Relaxed surfaces of YWN3 (C2/c)

Miller indices refer to the conventional cell with roughly a = 11.0 Å, b = 9.5 Å, c = 6.2 Å, beta = 111.1°. A slab's termination, or an adsorbate's site, needn't be the most stable one. Unless it was free, the lattice is the bulk crystal's, which may come from another functional.

A (22-1) slab (48 N, 16 W and 16 Y atoms), relaxed in r2SCAN:
80
Lattice="7.2621 0 0 -2.3592 12.3728 0 0 0 28.1576" pbc="T T F"
N 1.426 8.154 7.817
N 4.907 8.943 7.925
N 4.138 1.958 8.396
N -0.41 11.217 8.521
N -0.134 1.863 8.647
N 3.271 5.749 8.592
Y 1.998 1.045 8.935
Y 1.537 10.135 8.883
W 5.215 10.338 8.955
N 3.486 11.563 9.012
W 3.717 3.899 9.062
W 1.795 6.986 9.064
W 5.625 1.061 9.225
Y 5.23 7.26 9.471
Y 0.049 3.945 9.622
N 0.16 6.208 9.615
N 2.248 3.328 9.942
N 5.067 4.108 10.177
N 2.261 8.317 10.374
N -1.681 9.363 10.461
N 1.739 0.86 11.141
N 5.486 1.328 11.139
N 1.372 10.959 11.634
N 0.132 3.714 11.885
N 5.251 6.707 11.852
N 2.482 5.466 11.996
W 1.885 9.171 12.033
Y 0.288 6.072 12.186
Y 2.287 3.002 12.261
W 5.924 2.72 12.389
W -0.042 12.097 12.378
Y -1.696 8.895 12.642
W 4.047 5.672 12.808
Y 3.56 11.877 12.838
N 0.624 8.21 12.981
N 3.375 9.438 12.977
N -1.487 11.21 13.078
N 4.536 3.858 13.164
N 2.949 1.001 13.62
N 6.484 1.669 13.707
N 0.131 5.746 14.451
N 3.666 6.414 14.538
N 2.078 3.557 14.993
N -1.52 8.577 15.08
N 0.88 10.349 15.18
N 3.631 11.577 15.176
W 2.567 1.743 15.35
Y 0.696 7.911 15.32
Y -1.311 10.893 15.516
W 0.69 4.694 15.769
W 4.297 7.69 15.779
Y 4.327 4.413 15.897
Y 6.326 1.343 15.971
W 2.37 10.617 16.124
N 4.132 1.948 16.162
N 1.364 0.708 16.306
N 6.482 3.701 16.273
N 2.883 8.828 16.524
N 1.128 6.086 17.018
N 4.875 6.554 17.017
N -1.326 10.424 17.697
N 1.994 11.471 17.784
N 1.548 3.307 17.981
N 4.366 4.087 18.215
N 6.455 1.207 18.542
Y 6.565 3.47 18.536
Y 1.384 0.155 18.686
W 0.989 6.354 18.932
W 4.819 0.429 19.093
W 2.897 3.515 19.096
N 0.769 8.225 19.145
Y 4.616 6.369 19.223
W -0.96 9.449 19.203
Y 2.718 9.652 19.274
N -0.513 5.551 19.511
N 3.343 1.665 19.566
N 4.665 8.57 19.636
N 2.476 5.456 19.762
N -0.651 10.844 20.233
N 2.829 11.634 20.341
